Relaxed structures from a DFT study of interstitial H near the interface of SiO2 on Si(001) (model 2)

They can include metastable forms and reference structures, such as a clean host or a free molecule. Learned potentials proposed many of the starting structures, and made any amorphous part.

A periodic cell (H13O168Si334, charge +1), relaxed in HSE06:
515
Lattice="12.1738 12.1738 0 -12.1738 12.1738 0 0.0833 -0.0539 29.9199" pbc="T T T"
H -0.082 8.164 0.072
H -0.095 20.326 0.061
Si -3.13 6.944 0.232
Si -3.147 19.106 0.23
Si -5.155 10.745 0.565
Si 7.036 10.746 0.565
Si 4.101 5.256 0.68
O -4.341 7.926 0.691
O 7.821 7.921 0.69
Si 4.104 17.427 0.686
Si -11.246 12.581 0.829
Si 0.929 12.582 0.848
O -3.58 5.568 0.947
O -3.597 17.738 0.959
Si -2.13 3.006 1.108
O 3.894 6.805 1.082
Si -1.033 7.747 1.117
Si -2.125 15.182 1.117
O 3.892 18.976 1.086
Si -1.045 19.915 1.107
Si 0.002 4.091 1.235
O -10.132 11.43 1.157
O 2.039 11.426 1.17
H -8.65 13.402 1.165
H 3.524 13.395 1.163
Si -7.264 13.931 1.241
Si 4.91 13.927 1.245
Si 0.008 16.271 1.242
Si -1.268 11.639 1.288
Si 10.911 11.638 1.285
O 2.985 9.1 1.903
O 2.985 21.275 1.899
Si -4.867 8.84 1.966
Si 7.308 8.84 1.966
Si -6.026 12.228 2.233
Si 6.151 12.225 2.233
Si 1.128 2.335 2.304
Si -3.445 4.589 2.253
Si 1.126 14.512 2.315
Si -3.445 16.76 2.263
Si 3.544 7.654 2.432
Si -7.432 15.935 2.376
Si 4.737 15.931 2.381
Si 3.541 19.83 2.431
Si -0.128 6.064 2.48
Si -1.184 9.649 2.488
Si -9.664 10.565 2.462
Si 2.513 10.562 2.473
Si -2.255 13.322 2.505
Si 9.919 13.321 2.498
Si -0.135 18.242 2.483
Si -1.186 21.819 2.481
Si -6.591 8.006 3.527
Si 5.585 8.006 3.529
Si -3.147 9.188 3.638
Si 9.028 9.187 3.636
Si -7.824 11.497 3.624
Si 4.354 11.495 3.627
Si -5.44 16.442 3.555
Si 6.734 16.444 3.55
Si 2.956 3.006 3.681
Si 1.793 6.675 3.711
Si -4.245 12.833 3.655
Si 7.931 12.833 3.653
Si 2.956 15.177 3.689
Si 1.789 18.851 3.71
Si -1.905 5.456 3.836
Si 0.635 10.219 3.843
Si -1.906 17.632 3.842
Si 0.634 22.392 3.835
Si -0.528 1.814 3.883
Si -0.529 13.987 3.892
Si -6.046 6.125 4.906
Si 6.128 6.126 4.908
Si -7.237 9.719 5.029
Si 4.938 9.717 5.033
Si -3.684 10.993 5.032
Si 8.491 10.993 5.031
Si -8.497 13.341 4.978
Si 3.678 13.337 4.982
Si -4.869 14.649 5.006
Si 7.307 14.651 5.002
Si 2.39 4.836 5.054
Si -2.538 7.35 5.055
Si 0.047 12.104 5.138
Si 2.388 17.011 5.054
Si -2.539 19.526 5.058
Si 0.046 24.278 5.132
Si -1.202 3.654 5.167
Si 1.221 8.425 5.178
Si -1.204 15.829 5.172
Si 1.221 20.602 5.175
Si 4.289 5.477 6.312
Si 4.289 17.651 6.311
Si -4.32 6.701 6.412
Si -0.675 7.884 6.439
Si -9.071 9.093 6.409
Si 3.102 9.092 6.411
Si -5.471 10.36 6.415
Si 6.704 10.36 6.416
Si -1.838 11.536 6.411
Si 10.336 11.538 6.409
Si -10.281 12.736 6.418
Si 1.895 12.735 6.422
Si -6.691 14.001 6.358
Si 5.486 14.002 6.357
Si -3.065 15.205 6.436
Si 9.112 15.206 6.432
Si -4.321 18.876 6.414
Si -0.674 20.06 6.438
Si 0.618 4.269 6.49
Si 0.618 16.443 6.492
Si 3.68 7.268 7.748
Si -6.08 12.185 7.744
Si 6.096 12.187 7.745
Si -7.294 15.832 7.719
Si 4.882 15.832 7.718
Si 3.681 19.443 7.746
Si 1.251 2.396 7.771
Si -3.673 4.871 7.768
Si -0.031 6.087 7.82
Si -4.896 8.528 7.772
Si 7.277 8.529 7.774
Si -1.236 9.725 7.785
Si -9.691 10.92 7.774
Si 2.483 10.918 7.777
Si -2.434 13.364 7.765
Si 9.74 13.366 7.764
Si 1.253 14.57 7.773
Si -3.675 17.046 7.77
Si -0.03 18.262 7.82
Si -1.235 21.9 7.783
Si -0.588 1.776 9.116
Si 3.067 3.036 9.115
Si 1.833 6.713 9.121
Si -6.709 7.913 9.133
Si 5.463 7.915 9.134
Si -3.065 9.116 9.126
Si 9.109 9.117 9.124
Si 0.622 10.329 9.114
Si -7.882 11.568 9.121
Si 4.292 11.57 9.122
Si -4.251 12.755 9.111
Si 7.923 12.757 9.112
Si -0.587 13.948 9.116
Si 3.07 15.208 9.116
Si -5.489 16.422 9.127
Si 6.689 16.421 9.125
Si 1.836 18.887 9.119
Si 0.623 22.505 9.112
Si -1.854 5.458 9.155
Si -1.854 17.633 9.153
Si -1.227 3.597 10.46
Si 2.442 4.872 10.453
Si -6.072 6.096 10.473
Si 6.097 6.098 10.476
Si -2.446 7.313 10.489
Si 1.227 8.532 10.504
Si -7.302 9.753 10.487
Si 4.871 9.755 10.488
Si -3.645 10.943 10.487
Si 8.529 10.944 10.485
Si 0.022 12.13 10.506
Si -8.505 13.375 10.488
Si 3.671 13.375 10.492
Si -4.883 14.56 10.459
Si 7.292 14.563 10.464
Si -1.227 15.77 10.456
Si 2.446 17.046 10.451
Si -2.446 19.488 10.486
Si 1.229 20.708 10.501
Si 0.022 24.305 10.504
Si 0.603 4.248 11.782
Si 4.271 5.482 11.814
Si -4.261 6.724 11.849
Si -0.627 7.935 11.848
Si -5.475 10.365 11.835
Si 6.699 10.368 11.833
Si -3.053 15.13 11.802
Si 9.122 15.132 11.809
Si 0.604 16.422 11.775
Si 4.278 17.652 11.81
Si -4.261 18.901 11.845
Si -0.626 20.111 11.844
Si -9.127 9.182 11.86
Si 3.045 9.185 11.861
Si -1.807 11.499 11.864
Si 10.366 11.498 11.861
Si -10.313 12.735 11.866
Si 1.86 12.735 11.868
Si -6.686 13.96 11.857
Si 5.489 13.963 11.863
Si 1.25 2.437 13.125
Si -3.668 4.819 13.087
Si -0.051 6.067 13.123
Si 3.684 7.336 13.137
Si 1.252 14.615 13.121
Si -3.668 16.992 13.077
Si -0.048 18.241 13.113
Si 3.691 19.504 13.13
Si -4.819 8.598 13.208
Si 7.355 8.601 13.204
Si -2.458 13.306 13.197
Si 9.715 13.303 13.197
Si -7.265 15.827 13.159
Si 4.91 15.83 13.168
Si -1.189 9.718 13.315
Si -9.741 10.941 13.336
Si 2.432 10.94 13.34
Si -6.14 12.123 13.252
Si 6.04 12.124 13.256
Si -1.188 21.893 13.311
Si -0.572 1.784 14.432
Si 1.794 6.74 14.375
Si -0.57 13.97 14.429
Si -1.897 17.594 14.444
Si 1.803 18.905 14.361
Si 3.088 3.029 14.474
Si -1.897 5.416 14.459
Si -6.652 7.954 14.495
Si 5.523 7.959 14.492
Si 3.083 15.212 14.479
Si -5.427 16.433 14.51
Si 6.75 16.43 14.524
Si -4.3 12.688 14.579
Si 7.879 12.688 14.587
Si -3.035 9.161 14.691
Si 9.139 9.162 14.685
Si -7.906 11.495 14.736
Si 4.27 11.498 14.734
Si 0.603 10.341 14.759
Si 0.605 22.515 14.752
Si 2.553 4.973 15.658
Si 2.54 17.15 15.674
Si -1.201 3.582 15.762
Si -5.813 6.199 15.795
Si -4.773 14.609 15.833
Si -1.196 15.772 15.758
Si -5.809 18.375 15.785
Si -2.768 19.281 15.842
Si -2.772 7.107 15.857
Si -8.508 13.453 15.941
Si 3.671 13.459 15.935
Si 7.411 14.605 15.851
Si -0.014 0.14 15.999
Si 1.148 8.345 15.981
Si -0.014 12.321 15.991
Si 1.16 20.513 15.95
Si -7.317 9.561 16.096
Si 4.869 9.569 16.094
Si -3.686 10.981 16.135
Si 8.497 10.979 16.138
O -4.302 6.654 16.421
O -4.3 18.826 16.407
Si 0.627 4.456 16.91
Si 0.607 16.659 16.943
Si 4.233 6.03 16.987
Si 4.228 18.207 16.992
Si -0.694 7.253 17.138
Si -0.688 19.459 17.101
Si 10.116 12.436 17.227
Si -2.071 12.46 17.197
Si -6.611 14.157 17.171
Si 5.562 14.159 17.178
Si -2.82 14.778 17.156
Si 9.363 14.761 17.184
Si 3.223 8.213 17.251
Si -10.374 13.084 17.332
Si 1.8 13.1 17.316
Si 3.207 20.385 17.264
Si -5.435 9.969 17.523
Si 6.752 9.969 17.524
O -0.037 5.82 17.556
O -0.061 18.026 17.58
O -6.854 15.517 18.028
O 5.324 15.521 18.034
H -10.002 11.957 18.222
H 2.171 11.982 18.221
O -6.172 13.033 18.25
O 5.976 13.029 18.261
Si 1.476 3.002 18.491
Si 1.472 15.178 18.497
O -0.84 20.266 18.494
O -0.863 7.921 18.615
O -3.027 15.525 18.628
O -3.012 3.341 18.657
Si 4.279 4.405 18.657
Si 4.278 16.582 18.66
O 3.019 8.501 18.873
O 2.991 20.669 18.872
O 2.905 3.614 19.003
Si -6.16 11.615 19.003
Si 6.032 11.612 19.012
O 2.907 15.782 18.996
O -2.134 10.149 19.072
O 9.932 10.168 19.184
Si 7.293 8.405 19.326
Si -1.651 11.67 19.339
Si -4.939 8.432 19.364
Si 10.514 11.66 19.388
O -3.333 20.033 19.4
O -5.92 7.13 19.489
O 6.272 7.131 19.476
O -3.373 7.93 19.517
Si -1.932 8.645 19.548
Si -1.919 20.814 19.535
O 4.557 11.341 19.649
O -7.638 11.366 19.623
O 0.509 2.972 19.797
O -0.082 11.729 19.811
O 0.548 15.061 19.825
O -0.093 23.883 19.849
O 4.895 4.934 20.057
O 4.882 17.11 20.064
O -5.101 11.69 20.233
O 7.09 11.716 20.238
Si -3.234 15.356 20.226
Si 8.934 15.389 20.258
Si 2.999 8.306 20.468
H 7.068 9.218 20.543
O -4.236 14.126 20.499
Si 2.932 20.482 20.479
Si 5.42 6.346 20.622
H -5.224 9.242 20.569
O -2.513 12.172 20.617
O 9.675 12.264 20.637
O 7.932 14.165 20.552
Si 5.376 18.533 20.632
O -9.832 12.197 20.815
O 2.346 12.161 20.843
O 1.488 7.869 20.934
O -1.817 15.013 20.918
O 1.442 20.056 20.934
O -1.817 2.948 20.982
O -3.914 4.504 20.983
O 4.107 7.247 20.986
O -1.17 8.701 20.996
Si 3.681 11.24 20.989
Si -8.516 11.252 20.968
Si -4.03 12.609 21.001
Si 8.148 12.638 21.025
O -3.878 16.643 20.976
O 4.069 19.43 20.979
O -1.196 20.796 20.966
Si 0.762 12.1 21.142
Si -0.236 2.773 21.201
O -8.947 9.722 21.183
O 3.241 9.706 21.212
Si -11.409 12.112 21.174
Si -0.244 14.903 21.209
Si 0.038 7.838 21.573
Si 0.029 20.06 21.72
O 0.2 1.331 21.767
O -0.471 6.348 21.781
O 0.19 13.452 21.801
O -0.449 18.524 21.821
O -5.867 5.989 21.914
O -5.824 18.146 21.899
O 0.583 10.894 22.215
O -7.615 11.671 22.233
O 0.195 3.864 22.318
O 4.563 11.665 22.261
O 0.119 16 22.316
Si -4.8 16.94 22.287
Si 7.325 16.953 22.291
O 0.63 23.164 22.297
H -4.198 12.472 22.45
H 7.964 12.475 22.469
O -5.565 15.574 22.726
O 6.565 15.584 22.728
Si -0.195 5.269 22.959
Si -0.163 17.441 22.967
O 0.153 8.58 23.18
O 0.125 20.803 23.166
O -3.967 5.204 23.591
Si 0.037 10.298 23.568
O -3.917 17.381 23.576
Si 0.048 22.374 23.559
O -7.188 13.726 23.711
O 4.97 13.732 23.737
O 1.148 17.941 23.738
O 1.036 5.934 23.779
H 0.527 7.967 23.843
O -1.482 10.71 23.808
O 10.709 10.728 23.805
Si -7.565 12.164 23.761
Si 4.615 12.17 23.787
O -1.42 5.296 23.975
O -1.359 17.46 24.034
Si -6.072 14.818 24.064
Si 6.103 14.817 24.078
O -9.013 11.912 24.43
O 3.154 11.905 24.441
Si -2.795 4.781 24.624
O -6.447 11.396 24.623
Si -2.752 16.957 24.624
O 5.714 11.398 24.661
O -2.626 15.342 24.739
O -2.632 3.178 24.76
O 1.002 10.457 24.828
O -3.973 10.594 24.804
O 8.201 10.618 24.785
O 7.326 14.043 24.819
O -4.862 14.062 24.849
O 0.975 22.667 24.86
O 3.183 5.274 24.975
O 5.563 6.362 24.95
O -5.874 8.87 24.97
O 6.295 8.879 24.976
Si 9.72 11.084 25.031
O -6.759 15.927 25.003
O 3.223 17.391 25.04
O 5.594 18.521 24.964
Si -2.477 11.09 25.058
O 5.462 15.911 25.061
Si 1.615 5.456 25.221
O -2.54 12.703 25.206
O 9.644 12.703 25.217
Si 1.641 17.577 25.215
Si -5.467 10.376 25.371
Si 6.728 10.381 25.376
Si -3.355 14.095 25.449
Si 8.821 14.08 25.45
Si 4.695 5.099 25.466
Si -9.792 10.991 25.496
Si 2.407 10.981 25.517
Si 4.733 17.264 25.502
O 0.923 4.041 25.619
O 0.97 16.153 25.644
Si -6.152 7.591 25.898
Si 6.021 7.592 25.89
O -8.876 9.728 25.918
O 3.285 9.694 25.917
O -2.992 5.479 26.073
O -2.998 17.621 26.081
O 1.261 6.699 26.203
O -1.84 10.193 26.232
O 10.296 10.184 26.238
O 1.263 18.798 26.21
O -9.287 14.719 26.456
O 2.891 14.593 26.59
O -4.822 7.24 26.742
O 7.351 7.226 26.721
O 0.436 1.592 26.839
Si 1.355 2.944 26.758
Si 1.37 15.088 26.801
O -7.349 7.899 26.934
O 4.83 7.891 26.943
O -10.045 11.802 26.867
O 2.102 11.752 26.884
O 0.433 13.74 26.854
O -5.524 10.536 26.995
O 6.674 10.53 27.003
O -3.389 14.381 27.03
O 8.754 14.376 27.032
O 4.681 5.125 27.079
H -8.592 14.735 27.12
O 4.734 17.313 27.116
H 3.616 14.825 27.177
Si -3.917 6.024 27.292
Si -8.46 8.995 27.307
Si 3.729 8.991 27.324
Si -3.933 18.176 27.281
O -0.159 8.533 27.52
O -0.162 20.687 27.508
Si 1.08 7.458 27.636
Si -1.062 9.896 27.611
Si 1.076 19.607 27.602
Si -1.053 22.057 27.582
Si -11.29 12.425 27.677
Si 0.883 12.42 27.706
O -4.923 16.965 27.728
O 7.296 16.977 27.767
O -0.176 23.397 27.841
O -0.189 11.229 27.883
O 2.409 20.468 27.944
O 2.419 8.307 27.976
O 1.172 3.716 28.144
O -6.795 15.068 28.079
O 5.42 15.078 28.096
Si -6.455 16.66 28.128
O 1.156 15.869 28.177
Si 5.763 16.668 28.163
O -7.759 10.032 28.346
O 4.427 10.046 28.335
O -6.698 12.452 28.289
O 5.497 12.455 28.287
Si -6.353 10.857 28.383
Si 5.843 10.862 28.385
O -3.047 6.589 28.539
O -2.907 12.331 28.535
O 9.282 12.329 28.529
O -3.081 18.734 28.542
Si -3.315 13.896 28.555
Si 8.862 13.889 28.554
O 0.897 6.279 28.734
O 0.9 18.454 28.741
O -2.195 9.8 28.775
O -2.166 21.971 28.776
Si -6.341 13.839 29.049
Si 5.849 13.837 29.061
O -10.917 12.915 29.176
O 1.272 12.91 29.195
Si 1.291 4.793 29.322
O -4.749 14.001 29.278
O 7.441 13.984 29.306
Si 1.297 16.973 29.326
O -2.322 2.654 29.416
O -2.33 14.826 29.429
Si -2.799 11.101 29.622
Si 9.396 11.094 29.61
O -6.729 17.293 29.577
O 5.474 17.289 29.613
O 2.845 4.753 29.806
O 2.86 16.923 29.795
